Relaxed surfaces of NbW3 (Fm-3m)

Miller indices refer to the conventional cell with roughly a = 6.4 Å. A slab's termination, or an adsorbate's site, needn't be the most stable one. Unless it was free, the lattice is the bulk crystal's, which may come from another functional.

A (110) slab (7 Nb and 21 W atoms), relaxed in r2SCAN:
28
Lattice="4.5186 0 0 0 6.3903 0 0 0 28.3359" pbc="T T F"
Nb 0 0 7.344
W 2.259 1.627 7.472
W 0 3.195 7.506
W 2.259 4.763 7.472
W 2.259 0 9.625
W 0 1.591 9.642
W 0 4.799 9.642
Nb 2.259 3.195 9.667
Nb 0 0 11.903
W 2.259 1.597 11.911
W 0 3.195 11.916
W 2.259 4.794 11.911
W 2.259 0 14.168
W 0 1.597 14.168
Nb 2.259 3.195 14.168
W 0 4.793 14.168
Nb 0 0 16.433
W 2.259 1.597 16.424
W 0 3.195 16.42
W 2.259 4.794 16.424
W 2.259 0 18.711
W 0 1.591 18.694
Nb 2.259 3.195 18.669
W 0 4.799 18.694
W 0 3.195 20.83
W 2.259 1.627 20.863
W 2.259 4.763 20.863
Nb 0 0 20.992

A (111) slab (4 Nb and 12 W atoms), relaxed in r2SCAN with the first 6 atoms held:
16
Lattice="4.5186 0 0 -2.2593 3.9132 0 0 0 28.6154" pbc="T T F"
W 2.259 1.304 12.002
W 0 0 12.924
Nb 0 2.609 13.847
W 2.259 1.304 14.769
W 0 0 15.691
W 0 2.609 16.614
W 0 0 7.662
W 0 2.609 8.404
W 2.259 1.304 9.089
Nb 0 0 10.172
W 0 2.609 11.059
Nb 2.259 1.304 17.54
W 0 0 18.472
W 0 2.609 19.426
W 2.259 1.304 20.186
Nb 0 0 21.068

A (331) slab (14 Nb and 42 W atoms), relaxed in r2SCAN:
56
Lattice="4.5186 0 0 0 19.6962 0 0 0 25.0422" pbc="T T F"
Nb 0 19.611 7.552
W 2.259 18.07 7.92
W 0 8.15 8.018
W 2.259 6.684 8.299
W 0 16.569 8.281
W 0 5.176 8.6
W 2.259 15.034 8.581
Nb 2.259 3.585 8.778
Nb 0 13.43 8.806
W 0 2.06 9.268
W 2.259 11.895 9.283
W 2.259 0.529 9.56
W 0 10.369 9.622
W 2.259 8.84 9.881
W 0 18.669 9.972
Nb 0 7.254 10.364
Nb 2.259 17.106 10.357
W 2.259 5.691 10.696
W 0 15.535 10.688
W 0 4.133 11.031
W 2.259 13.988 11.03
W 2.259 2.613 11.392
W 0 12.451 11.396
Nb 0 1.048 11.794
Nb 2.259 10.901 11.764
W 0 9.352 12.134
W 2.259 19.197 12.139
W 2.259 7.775 12.521
W 0 17.623 12.521
W 0 6.198 12.908
W 2.259 16.049 12.904
Nb 0 14.501 13.248
Nb 2.259 4.649 13.278
W 0 3.098 13.646
W 2.259 12.937 13.65
W 2.259 1.562 14.012
W 0 11.417 14.011
W 2.259 9.859 14.346
W 0 0.014 14.354
Nb 0 8.295 14.678
Nb 2.259 18.14 14.686
W 0 16.577 15.07
W 2.259 6.71 15.162
W 0 5.18 15.42
W 2.259 15.021 15.483
W 2.259 3.655 15.759
W 0 13.49 15.775
Nb 0 2.119 16.236
Nb 2.259 11.965 16.264
W 0 10.373 16.442
W 2.259 0.516 16.461
W 2.259 8.865 16.743
W 0 18.677 16.761
W 0 7.4 17.024
W 2.259 17.176 17.123
Nb 0 15.635 17.49

A (211) slab (8 Nb and 24 W atoms), relaxed in r2SCAN:
32
Lattice="4.5186 0 0 0 11.0683 0 0 0 23.9109" pbc="T T F"
Nb 0 0.116 7.463
W 0 2.856 7.586
W 0 5.603 7.598
W 0 8.398 7.565
Nb 2.259 7.395 8.65
W 2.259 1.851 8.712
W 2.259 4.611 8.68
W 2.259 10.17 8.687
W 0 0.894 9.992
Nb 0 3.667 10.016
W 0 6.444 9.988
W 0 9.217 9.979
W 2.259 2.753 11.292
W 2.259 5.533 11.29
W 2.259 8.292 11.278
Nb 2.259 11.055 11.295
W 0 1.846 12.621
W 0 4.626 12.619
Nb 0 7.392 12.615
W 0 10.155 12.633
W 2.259 0.935 13.923
Nb 2.259 3.712 13.894
W 2.259 6.485 13.919
W 2.259 9.23 13.931
W 0 2.768 15.231
W 0 5.528 15.199
W 0 8.277 15.224
Nb 0 11.052 15.261
W 2.259 1.776 16.313
W 2.259 4.523 16.324
W 2.259 10.05 16.346
Nb 2.259 7.263 16.448
